Relaxed surfaces of La3Zn2Sn2 (Immm)

Miller indices refer to the conventional cell with roughly a = 4.5 Å, b = 4.6 Å, c = 19.5 Å. A slab's termination, or an adsorbate's site, needn't be the most stable one. Unless it was free, the lattice is the bulk crystal's, which may come from another functional.

A (010) slab with La6 beyond the crystal's formula (18 La, 8 Sn and 8 Zn atoms, net moment 2.3 μB), relaxed in r2SCAN+rVV10:
34
Lattice="4.4443 0 0 0 19.4956 0 0 0 27.0303" pbc="T T F"
La 0 6.292 8.019
La 0 13.193 7.985
La 2.222 9.726 8.195
La 2.222 3.671 9.975
La 2.222 15.81 9.965
La 0 0.008 10.245
Zn 0 10.931 10.202
Sn 2.222 12.465 10.233
Sn 2.222 7.022 10.256
Zn 0 8.556 10.355
Sn 0 2.74 12.212
Sn 0 16.733 12.21
Zn 2.222 18.28 12.193
Zn 2.222 1.206 12.276
La 0 6.101 12.494
La 2.222 9.767 12.526
La 0 13.373 12.479
La 2.222 3.646 14.537
La 0 19.477 14.505
La 2.222 15.87 14.551
Sn 2.222 7.008 14.818
Zn 0 8.542 14.754
Zn 0 10.963 14.838
Sn 2.222 12.51 14.82
Zn 2.222 1.192 16.676
Sn 0 2.726 16.774
La 2.222 9.74 16.785
Sn 0 16.778 16.798
Zn 2.222 18.312 16.829
La 0 6.076 17.055
La 0 13.433 17.065
La 0 0.021 18.835
La 2.222 3.456 19.011
La 2.222 16.051 19.045

A (010) slab with La10 beyond the crystal's formula (34 La, 16 Sn and 16 Zn atoms, net moment 1.2 μB), relaxed in r2SCAN+rVV10:
66
Lattice="8.8887 0 0 0 19.4956 0 0 0 27.0303" pbc="T T F"
La 0 13.178 7.908
La 4.445 13.192 7.921
La 4.448 6.368 8.162
La 2.338 9.828 8.286
La 6.552 9.825 8.295
La 2.209 15.821 9.94
La 6.68 15.819 9.939
Zn 0.002 10.939 10.02
La 2.353 3.601 10.132
La 6.536 3.604 10.132
Sn 2.154 7.035 10.127
Sn 6.737 7.033 10.133
Zn 4.442 10.98 10.145
Sn 2.22 12.521 10.225
Sn 6.669 12.522 10.226
La 0.001 0.071 10.304
La 4.444 0.075 10.317
Zn 0.004 8.586 10.632
Zn 4.443 8.566 10.634
Zn 2.221 18.26 12.014
Zn 6.669 18.26 11.991
Sn 0.001 16.708 12.218
Sn 4.444 16.72 12.21
Sn 8.883 2.73 12.27
Sn 4.451 2.662 12.392
La 4.436 6.018 12.409
La 0.01 6.041 12.456
La 6.673 9.848 12.506
La 2.217 9.852 12.512
La 0 13.369 12.469
La 4.445 13.389 12.482
Zn 6.686 1.15 12.631
Zn 2.204 1.152 12.605
Zn 0.018 8.595 14.425
Zn 4.425 8.598 14.399
La 6.666 15.854 14.549
La 0.005 19.392 14.518
La 4.438 19.396 14.524
La 2.212 3.707 14.574
La 6.675 3.73 14.622
Sn 6.66 7.085 14.638
La 2.222 15.874 14.561
Sn 2.228 7.018 14.761
Sn 2.222 12.536 14.813
Sn 6.667 12.523 14.82
Zn 0.002 10.984 15.016
Zn 4.441 10.983 15.039
Zn 2.219 1.162 16.398
Zn 6.668 1.181 16.396
La 2.221 9.677 16.726
La 6.666 9.673 16.714
Sn 0.002 16.722 16.805
Sn 4.442 16.721 16.804
Sn 0.068 2.713 16.904
Sn 4.374 2.715 16.897
La 4.575 6.144 16.898
La 8.758 6.147 16.899
Zn 6.668 18.263 16.886
Zn 2.22 18.305 17.01
La 0.013 13.423 17.09
La 4.431 13.425 17.091
La 4.559 19.418 18.736
La 8.773 19.416 18.745
La 6.663 3.38 18.868
La 2.222 16.066 19.122
La 6.666 16.052 19.11

A (010) slab with La2 beyond the crystal's formula (17 La, 10 Sn and 10 Zn atoms, net moment 1.2 μB), relaxed in r2SCAN+rVV10:
37
Lattice="4.4443 0 0 0 19.4956 0 0 0 29.3084" pbc="T T F"
La 0 0.016 8.408
Sn 0 2.787 10.034
Sn 0 16.726 10.018
La 0 6.195 10.113
La 0 13.332 10.09
Zn 2.222 1.259 10.294
La 2.222 9.729 10.309
Zn 2.222 18.254 10.277
Sn 2.222 7.004 12.333
Zn 0 10.944 12.268
Sn 2.222 12.487 12.325
La 2.222 3.643 12.41
La 2.222 15.844 12.385
La 0 19.486 12.439
Zn 0 8.554 12.483
Zn 2.222 1.18 14.654
Sn 0 2.696 14.654
La 0 6.109 14.654
La 2.222 9.767 14.654
La 0 13.342 14.654
Sn 0 16.76 14.654
Zn 2.222 18.279 14.654
Zn 0 8.554 16.826
La 2.222 3.643 16.898
La 2.222 15.844 16.923
La 0 19.486 16.869
Sn 2.222 7.004 16.975
Zn 0 10.944 17.04
Sn 2.222 12.487 16.983
Zn 2.222 1.259 19.014
La 2.222 9.729 18.999
Zn 2.222 18.254 19.032
La 0 6.195 19.196
La 0 13.332 19.218
Sn 0 2.787 19.274
Sn 0 16.726 19.291
La 0 0.016 20.901

A (010) slab with La9Zn12 beyond the crystal's formula (30 La, 14 Sn and 26 Zn atoms), relaxed in r2SCAN+rVV10:
70
Lattice="8.8887 0 0 0 19.4956 0 0 0 24.7522" pbc="T T F"
La 2.222 3.566 7.817
La 6.667 3.576 7.831
La 6.667 15.877 7.826
Sn 6.667 12.517 7.916
La 2.222 15.877 7.88
La 0.026 0 8.018
La 4.419 0 8.018
Zn 2.222 6.962 8.106
Zn 6.667 7.008 8.157
Zn 0.058 8.442 8.188
Zn 4.387 8.442 8.188
Zn 0.027 11.013 8.173
Zn 4.417 11.013 8.173
Zn 2.222 12.353 8.307
Zn 2.222 18.287 10.034
Zn 2.222 1.181 10.072
Zn 6.667 1.186 10.055
Sn 0.004 2.708 10.064
Sn 4.44 2.708 10.064
La 0.02 6.053 10.088
La 4.425 6.053 10.088
La 6.667 9.846 10.148
Sn 4.45 16.772 10.062
Sn 8.883 16.772 10.062
Zn 6.667 18.299 10.063
La 2.222 9.784 10.193
La 4.495 13.438 10.201
La 8.838 13.438 10.201
Sn 6.667 7.012 12.262
Zn 4.454 8.551 12.259
Zn 8.879 8.551 12.259
La 0.004 -0.001 12.376
La 4.44 -0.001 12.376
La 2.222 3.609 12.372
La 6.667 3.597 12.354
Sn 2.222 7.018 12.366
Sn 2.222 12.478 12.388
La 2.222 15.887 12.379
La 6.667 15.899 12.398
Zn 4.454 10.945 12.492
Zn 8.879 10.945 12.492
Sn 6.667 12.484 12.488
La 4.497 6.057 14.551
La 8.836 6.057 14.551
La 6.667 9.65 14.602
La 2.222 9.712 14.561
Zn 2.222 1.208 14.712
Zn 6.667 1.196 14.682
Sn 4.45 2.722 14.689
Sn 8.883 2.722 14.689
La 0.018 13.442 14.664
La 4.426 13.442 14.664
Sn 0.004 16.787 14.687
Sn 4.44 16.787 14.687
Zn 2.222 18.314 14.682
Zn 6.667 18.309 14.7
Zn 2.222 7.142 16.444
Zn 0.026 8.482 16.578
Zn 4.418 8.482 16.578
Zn 0.058 11.054 16.564
Zn 4.387 11.054 16.564
Zn 2.222 12.534 16.646
Zn 6.667 12.487 16.596
La 0.026 0.001 16.733
La 4.419 0.001 16.733
Sn 6.667 6.978 16.836
La 2.222 3.619 16.87
La 6.667 3.617 16.926
La 2.222 15.928 16.934
La 6.667 15.921 16.921

A (010) slab with La8 beyond the crystal's formula (32 La, 16 Sn and 16 Zn atoms, net moment 4 μB), relaxed in r2SCAN+rVV10:
64
Lattice="8.8887 0 0 0 19.4956 0 0 0 27.0303" pbc="T T F"
La 4.451 6.471 7.938
La 4.448 13.13 8.051
La 2.532 9.788 8.307
La 6.358 9.792 8.315
La 2.375 3.565 10.05
La 6.519 3.577 10.062
Sn 2.164 6.942 10.052
Sn 6.73 6.942 10.053
Zn 0.002 8.533 10.073
Sn 2.171 12.544 10.087
Sn 6.723 12.552 10.09
La 2.381 15.947 10.105
La 6.513 15.947 10.132
Zn 4.443 8.487 10.213
La 0.014 -0.001 10.336
La 4.425 0.008 10.34
Zn 0.003 10.949 10.33
Zn 4.439 10.985 10.557
Sn 8.887 2.814 12.234
Zn 2.196 1.227 12.306
Zn 6.694 1.217 12.323
Sn 8.884 16.733 12.269
Sn 4.448 2.721 12.385
La 0.013 6.119 12.403
La 4.432 6.084 12.388
La 2.197 9.682 12.413
La 6.689 9.689 12.399
La 0.017 13.406 12.417
La 4.432 13.493 12.401
Sn 4.447 16.845 12.42
Zn 2.19 18.316 12.433
Zn 6.7 18.319 12.632
Zn 4.411 10.924 14.398
La 0.025 0.065 14.617
La 4.422 0.059 14.631
La 2.209 3.629 14.627
La 6.679 3.664 14.642
Sn 6.662 7.027 14.645
Zn 0.032 10.927 14.597
Sn 6.664 12.398 14.61
La 2.205 15.837 14.613
La 6.679 15.751 14.629
Zn 0.027 8.52 14.724
Zn 4.417 8.531 14.707
Sn 2.224 6.934 14.796
Sn 2.227 12.51 14.762
Zn 6.672 18.258 16.473
La 2.208 9.749 16.694
La 6.686 9.74 16.69
Zn 2.219 18.295 16.7
Zn 6.668 1.261 16.817
La 4.597 13.297 16.898
La 8.73 13.296 16.926
Sn 0.051 16.7 16.943
Sn 4.387 16.692 16.941
Zn 2.22 1.215 16.957
Sn 0.058 2.805 16.978
Sn 4.381 2.806 16.977
La 4.592 6.17 16.968
La 8.736 6.183 16.981
La 4.753 19.451 18.715
La 8.578 19.455 18.723
La 6.663 16.113 18.979
La 6.66 3.276 19.093

A (010) slab with La9 beyond the crystal's formula (36 La, 18 Sn and 18 Zn atoms, net moment 2.5 μB), relaxed in r2SCAN+rVV10:
72
Lattice="4.4443 0 0 0 38.9912 0 0 0 27.0303" pbc="T T F"
La 2.222 3.706 7.744
La 2.222 35.601 7.83
La 0 0.038 7.99
Sn 2.222 7.03 7.973
La 2.222 22.754 8.024
La 2.222 16.003 8.085
Zn 0 8.483 8.234
La 0 19.378 8.274
La 0 32.974 9.849
Zn 2.222 1.26 9.941
La 0 25.491 9.946
Sn 0 2.786 9.952
La 0 13.355 10.041
Sn 0 36.316 10.08
Zn 2.222 37.866 10.107
La 0 6.111 10.224
La 2.222 9.625 10.224
La 2.222 29.204 10.179
Sn 0 22.131 10.301
Sn 0 16.68 10.37
Zn 2.222 18.227 10.367
Zn 2.222 20.6 10.44
Zn 0 30.492 11.925
Sn 2.222 32.035 12.086
Sn 2.222 26.487 12.167
Zn 0 28.049 12.239
La 2.222 3.632 12.3
Sn 2.222 12.466 12.305
La 0 0.031 12.361
Zn 0 10.934 12.372
La 2.222 35.417 12.354
Sn 2.222 7.023 12.508
Zn 0 8.543 12.471
La 2.222 23.12 12.51
La 2.222 15.828 12.623
La 0 19.43 12.646
La 2.222 29.309 14.385
La 0 32.911 14.408
Sn 0 2.724 14.523
La 0 25.619 14.521
Zn 2.222 1.204 14.56
La 0 6.116 14.73
La 2.222 9.716 14.67
La 0 13.322 14.676
Sn 0 36.273 14.725
Zn 2.222 37.805 14.658
Zn 2.222 20.69 14.791
Sn 0 16.704 14.945
Sn 0 22.252 14.863
Zn 2.222 18.247 15.106
Zn 0 28.139 16.59
Sn 2.222 26.608 16.729
Zn 0 30.512 16.663
Sn 2.222 32.059 16.661
La 0 0.123 16.806
La 2.222 3.637 16.806
Zn 0 10.873 16.924
La 0 19.535 16.852
Sn 2.222 12.423 16.95
La 2.222 35.384 16.989
Sn 2.222 6.962 17.078
Zn 0 8.487 17.089
La 2.222 23.248 17.085
La 2.222 15.766 17.181
Zn 2.222 1.264 18.796
La 2.222 29.361 18.757
La 0 32.736 18.945
La 2.222 9.709 19.04
La 0 25.985 19.006
Sn 0 2.718 19.057
La 0 13.138 19.201
La 0 6.042 19.286

A (010) slab with La2 beyond the crystal's formula (32 La, 20 Sn and 20 Zn atoms), relaxed in r2SCAN+rVV10:
72
Lattice="8.8887 0 0 0 19.4956 0 0 0 29.3084" pbc="T T F"
La 0 0 8.572
Sn 0 2.833 10.019
Sn 0 16.662 10.019
La 0 6.205 10.088
La 4.444 6.178 10.097
La 0 13.29 10.088
La 4.444 13.317 10.097
Zn 2.252 1.281 10.292
Zn 6.637 1.281 10.292
Sn 4.444 2.811 10.256
La 2.214 9.748 10.283
La 6.674 9.748 10.283
Sn 4.444 16.684 10.256
Zn 2.252 18.214 10.292
Zn 6.637 18.214 10.292
La 4.444 0 12.27
Sn 2.222 7.017 12.327
Sn 6.666 7.017 12.327
Sn 2.222 12.478 12.328
Sn 6.666 12.478 12.328
La 0 0 12.422
La 2.182 3.668 12.435
La 6.706 3.668 12.435
Zn 0 8.554 12.36
Zn 4.444 8.555 12.353
Zn 0 10.941 12.362
Zn 4.444 10.94 12.355
La 2.182 15.828 12.435
La 6.706 15.828 12.435
Sn 4.444 2.686 14.647
Sn 4.444 16.809 14.647
Zn 2.222 1.187 14.654
Zn 6.667 1.187 14.654
Sn 0 2.686 14.662
La 0 6.142 14.658
La 4.444 6.142 14.65
La 2.222 9.747 14.654
La 6.667 9.747 14.654
La 0 13.354 14.658
La 4.444 13.354 14.651
Sn 0 16.809 14.662
Zn 2.222 18.308 14.654
Zn 6.667 18.308 14.654
La 4.444 0 16.887
La 2.262 3.668 16.873
La 6.627 3.668 16.873
Zn 4.444 8.554 16.948
Zn 4.444 10.941 16.947
La 2.262 15.828 16.873
La 6.627 15.828 16.873
La 0 0 17.038
Sn 2.222 7.017 16.981
Sn 6.667 7.017 16.981
Zn 0 8.555 16.956
Zn 0 10.94 16.953
Sn 2.222 12.478 16.981
Sn 6.667 12.478 16.981
Zn 2.192 1.281 19.016
Zn 6.696 1.281 19.016
La 2.23 9.748 19.026
La 6.659 9.748 19.026
Zn 2.192 18.214 19.016
Zn 6.696 18.214 19.016
Sn 0 2.811 19.053
Sn 0 16.684 19.053
La 0 6.178 19.212
La 4.444 6.205 19.221
La 0 13.317 19.212
La 4.444 13.29 19.22
Sn 4.444 2.833 19.289
Sn 4.444 16.662 19.29
La 4.444 0 20.737

A (010) slab with La8Zn2 beyond the crystal's formula (32 La, 16 Sn and 18 Zn atoms, net moment 2.9 μB), relaxed in r2SCAN+rVV10:
66
Lattice="8.8887 0 0 0 19.4956 0 0 0 31.5864" pbc="T T F"
Zn -0.001 10.808 8.869
La 4.447 13.189 10.172
La 8.887 13.447 10.248
La 2.221 9.66 10.585
La 6.666 9.659 10.587
Zn 0 10.943 12.204
Zn 4.444 10.91 12.323
La 2.262 15.838 12.285
La 6.626 15.828 12.288
La 2.223 3.585 12.351
La 6.665 3.584 12.353
Sn 2.226 12.484 12.447
Sn 6.663 12.482 12.45
La 0.01 0.039 12.537
La 4.433 0.039 12.533
Sn 2.217 6.964 12.458
Sn 6.672 6.963 12.456
Zn 0.001 8.505 12.788
Zn 4.444 8.475 12.818
Sn -0.001 2.715 14.535
Sn 4.444 2.71 14.538
Sn 0 16.737 14.533
Zn 2.217 18.283 14.498
Zn 6.67 18.285 14.466
Sn 4.443 16.751 14.563
Zn 2.22 1.181 14.721
Zn 6.668 1.181 14.746
La 2.23 9.774 14.734
La 6.658 9.773 14.737
La 0.005 13.364 14.693
La 4.44 13.362 14.713
La 0 6.049 14.76
La 4.445 6.044 14.759
La 2.222 3.698 16.826
La 6.666 3.704 16.827
Zn 4.443 8.567 16.841
La 4.452 19.47 16.849
Zn 0.002 8.566 16.866
La 2.217 15.879 16.893
La 6.671 15.881 16.874
La 8.88 19.47 16.852
Sn 6.667 7.038 17.049
Sn 6.668 12.492 17.023
Sn 2.223 7.033 17.052
Zn 0.005 10.961 17.089
Zn 4.441 10.958 17.121
Sn 2.222 12.506 17.054
Zn 2.222 1.243 18.798
Zn 6.666 1.273 18.769
La 2.212 9.709 19.049
Sn 0.005 2.784 19.129
Sn 4.438 2.785 19.13
La 6.678 9.709 19.054
Sn 4.448 16.761 19.137
Sn 8.885 16.759 19.14
La 4.446 6.164 19.233
La 8.888 6.163 19.235
La 4.485 13.415 19.298
La 8.849 13.406 19.301
Zn 6.667 18.334 19.263
Zn 2.222 18.301 19.383
La 0.001 0.088 21.002
La 4.445 0.088 21
La 2.224 15.796 21.338
La 6.664 16.054 21.414
Zn 2.223 18.435 22.717

A (010) slab with La10Sn2 beyond the crystal's formula (34 La, 18 Sn and 16 Zn atoms, net moment 5.9 μB), relaxed in r2SCAN+rVV10:
68
Lattice="8.8887 0 0 0 19.4956 0 0 0 27.0303" pbc="T T F"
La 0.005 13.235 7.844
La 4.439 13.255 7.763
La 4.441 6.349 8.05
Sn 4.438 16.475 8.092
La 2.386 9.768 8.187
La 6.498 9.772 8.184
Zn 0 10.921 9.872
Zn 4.443 10.991 10.031
La 2.36 3.566 10.114
La 6.532 3.569 10.119
Sn 2.166 6.973 10.073
Sn 6.728 6.975 10.055
Sn 2.222 12.516 10.093
Sn 6.665 12.52 10.08
La 2.089 15.875 10.083
La 6.801 15.884 10.07
La 4.449 19.333 10.178
La 8.883 0.019 10.356
Zn 8.888 8.548 10.379
Zn 4.449 8.552 10.437
Zn 2.231 18.278 12.245
Zn 6.657 18.278 12.226
Sn 8.883 2.749 12.28
Sn 4.451 2.639 12.371
La 4.449 6.047 12.39
La 8.885 6.076 12.434
La 2.194 9.79 12.387
La 6.696 9.8 12.407
La 4.457 13.38 12.382
La 8.876 13.353 12.372
Sn 4.446 16.735 12.358
Sn 8.887 16.78 12.438
Zn 2.207 1.171 12.533
Zn 6.684 1.165 12.588
Zn 4.427 8.583 14.442
Zn 0.016 8.576 14.497
La 2.226 3.672 14.597
La 6.662 3.701 14.641
Sn 2.224 12.463 14.593
La 6.654 15.863 14.648
La 4.415 19.444 14.624
La 0.028 19.453 14.644
Sn 6.66 7.109 14.66
Sn 6.664 12.509 14.672
La 2.234 15.89 14.658
Sn 2.227 6.999 14.75
Zn 4.454 10.965 14.805
Zn 8.88 10.966 14.785
Zn 6.662 1.196 16.593
Zn 2.223 1.2 16.651
La 2.228 9.729 16.674
La 4.578 6.179 16.911
La 8.751 6.182 16.917
La 6.662 9.911 16.852
La 0.133 13.369 16.948
Sn 0.001 16.727 16.937
Sn 4.445 16.723 16.95
Sn 0.056 2.775 16.957
Sn 4.383 2.773 16.975
La 4.31 13.359 16.96
Zn 6.668 18.252 16.999
Zn 2.222 18.322 17.158
La 4.613 19.471 18.846
La 8.725 19.476 18.843
Sn 6.672 12.768 18.938
La 6.67 3.398 18.981
La 2.218 16.008 19.186
La 6.672 15.988 19.268

A (010) slab with La13Sn2 beyond the crystal's formula (34 La, 16 Sn and 14 Zn atoms, net moment 10.5 μB), relaxed in r2SCAN+rVV10:
64
Lattice="8.8887 0 0 0 19.4956 0 0 0 27.0303" pbc="T T F"
La 8.887 13.073 7.997
La 4.447 13.22 8.003
La 4.443 6.286 8.071
La 2.216 9.74 8.413
La 6.678 9.731 8.419
La 6.666 15.841 9.981
La 2.221 15.854 9.97
La 2.343 3.585 10.073
La 6.549 3.586 10.09
Sn 6.708 6.949 10.075
Sn 2.182 6.959 10.078
Zn 4.444 10.945 10.172
La 0.011 0.089 10.3
La 4.431 0.058 10.293
Zn 0.002 10.846 10.298
Sn 2.235 12.525 10.258
Sn 6.655 12.52 10.26
Zn 4.446 8.503 10.406
Sn 0.003 16.746 12.215
Sn 4.44 16.763 12.222
Zn 2.212 18.303 12.238
Zn 6.675 18.305 12.22
Sn 0.003 2.829 12.273
La 0.008 6.189 12.338
Zn 2.195 1.214 12.39
Sn 4.442 2.704 12.375
La 4.435 6.046 12.381
Zn 6.696 1.22 12.527
La 2.255 9.775 12.468
La 6.628 9.783 12.469
La 0.002 13.382 12.486
La 4.443 13.395 12.491
Zn 4.415 8.528 14.504
La 6.668 15.849 14.54
La 2.22 15.861 14.544
La 6.676 3.702 14.65
Zn 0.028 8.534 14.641
La 4.483 19.46 14.561
La 8.856 19.469 14.562
La 2.215 3.559 14.692
Sn 6.669 7.043 14.655
Sn 2.22 6.919 14.757
Zn 0.01 10.94 14.792
Zn 4.436 10.939 14.81
Sn 2.219 12.497 14.816
Sn 6.671 12.48 14.808
Zn 6.665 1.245 16.624
La 2.211 9.659 16.73
La 6.68 9.69 16.737
Zn 2.22 18.398 16.732
Sn 4.456 16.724 16.77
Sn 8.876 16.718 16.773
La 4.562 6.162 16.94
Zn 6.667 18.298 16.858
Sn 0.04 2.788 16.952
Sn 4.403 2.798 16.955
La 8.768 6.163 16.957
La 4.445 13.403 17.049
La 0.001 13.389 17.061
La 0.006 0.008 18.617
La 4.432 0.016 18.611
La 6.668 3.462 18.959
La 6.664 16.023 19.027
La 2.224 16.17 19.033

A (010) slab with La3Zn4 beyond the crystal's formula (30 La, 18 Sn and 22 Zn atoms, net moment 0.2 μB), relaxed in r2SCAN+rVV10:
70
Lattice="8.8887 0 0 0 19.4956 0 0 0 24.7522" pbc="T T F"
La 2.222 3.52 7.845
La 6.667 3.566 7.804
Sn 6.667 6.912 7.813
La 2.222 15.9 7.797
La 6.667 15.885 7.806
Sn 2.222 12.564 8.029
La 0.105 19.481 8.02
La 4.34 19.481 8.02
Zn 4.462 8.517 8.133
Zn 8.871 8.517 8.133
Zn 0 11.068 8.083
Zn 4.444 11.068 8.083
Sn 6.667 12.587 8.051
Zn 2.222 7.12 8.332
La 6.667 9.796 10.024
Sn 0 16.746 10.045
Sn 4.444 16.746 10.045
Zn 2.222 18.266 10.027
Zn 6.667 18.281 10.045
Zn 2.222 1.174 10.143
Zn 6.667 1.161 10.073
Sn 4.448 2.693 10.055
Sn 8.885 2.693 10.055
La 4.519 6.025 10.076
La 8.814 6.025 10.076
La 2.222 9.846 10.053
La 0.016 13.41 10.258
La 4.428 13.41 10.258
Sn 2.222 7.066 12.179
La 2.222 3.633 12.341
Sn 6.667 7.063 12.301
Zn 4.448 8.571 12.266
Zn 8.885 8.571 12.266
La 6.667 3.603 12.368
Sn 6.667 12.443 12.449
La 2.222 15.892 12.414
La 6.667 15.903 12.386
La 0.018 19.482 12.379
La 4.427 19.482 12.379
Zn 4.447 10.936 12.484
Zn 8.886 10.936 12.484
Sn 2.222 12.451 12.572
La 0.016 6.086 14.49
La 4.428 6.086 14.49
Zn 2.222 1.208 14.567
Zn 6.667 1.211 14.68
Sn 0.007 2.74 14.697
Sn 4.438 2.74 14.697
La 2.222 9.654 14.694
La 6.667 9.702 14.724
La 4.52 13.47 14.677
La 8.813 13.47 14.677
Sn 4.454 16.795 14.71
Sn 8.88 16.795 14.71
Zn 6.667 18.331 14.713
Zn 2.222 18.302 14.772
Zn 2.222 12.373 16.422
Zn 4.461 10.979 16.617
Zn 8.872 10.979 16.617
La 0.105 0.026 16.734
La 4.339 0.026 16.734
Sn 2.222 6.932 16.719
Sn 6.667 6.912 16.698
Zn 0 8.429 16.665
Zn 4.444 8.429 16.665
La 2.222 3.591 16.936
La 6.667 3.61 16.921
Sn 6.667 12.584 16.943
La 2.222 15.957 16.925
La 6.667 15.922 16.972

A (010) slab (15 La, 10 Sn and 10 Zn atoms), relaxed in r2SCAN+rVV10:
35
Lattice="4.4443 0 0 0 19.4956 0 0 0 24.7522" pbc="T T F"
La 2.222 3.597 7.801
La 2.222 15.893 7.798
La 0 0.002 8.023
Sn 2.222 6.941 7.986
Zn 0 8.478 8.035
Zn 0 11.017 8.03
Sn 2.222 12.554 7.977
Sn 0 2.725 10.044
La 2.222 9.749 9.954
Sn 0 16.77 10.041
Zn 2.222 1.199 10.077
Zn 2.222 18.296 10.077
La 0 6.073 10.17
La 0 13.42 10.166
La 0 0 12.376
La 2.222 3.62 12.376
Sn 2.222 7.085 12.376
Zn 0 8.57 12.376
Zn 0 10.931 12.376
Sn 2.222 12.416 12.376
La 2.222 15.877 12.376
La 0 6.073 14.582
La 0 13.42 14.586
Zn 2.222 1.199 14.675
Sn 0 2.725 14.708
Sn 0 16.77 14.711
Zn 2.222 18.296 14.676
La 2.222 9.749 14.798
La 0 0.002 16.729
Zn 0 8.478 16.718
Zn 0 11.017 16.723
Sn 2.222 6.941 16.766
Sn 2.222 12.554 16.775
La 2.222 3.597 16.951
La 2.222 15.893 16.955

A (010) slab with La beyond the crystal's formula (16 La, 10 Sn and 10 Zn atoms, net moment 0.1 μB), relaxed in r2SCAN+rVV10:
36
Lattice="4.4443 0 0 0 19.4956 0 0 0 27.0303" pbc="T T F"
La 2.222 15.881 7.782
Sn 2.222 12.531 7.947
Zn 0 11.119 8.173
La 0 0.014 8.262
Zn 2.222 18.3 9.898
La 0 6.154 10.04
Sn 0 16.743 10.023
Sn 0 2.778 10.105
La 2.222 9.832 10.139
La 0 13.413 10.229
Zn 2.222 1.256 10.389
Sn 2.222 7.027 12.225
La 2.222 15.876 12.342
La 0 0.025 12.404
Zn 0 8.555 12.384
Zn 0 10.935 12.418
La 2.222 3.662 12.468
Sn 2.222 12.44 12.477
Zn 2.222 1.193 14.646
La 0 6.085 14.562
La 2.222 9.723 14.626
Sn 0 16.804 14.553
Zn 2.222 18.308 14.612
La 0 13.367 14.689
Sn 0 2.721 14.805
Zn 0 8.492 16.641
La 2.222 15.831 16.801
Sn 2.222 6.969 16.926
La 0 19.412 16.891
La 2.222 3.594 16.99
Sn 2.222 12.501 17.007
Zn 0 10.943 17.132
La 2.222 9.734 18.769
Zn 2.222 18.125 18.857
Sn 0 16.713 19.083
La 0 13.362 19.249
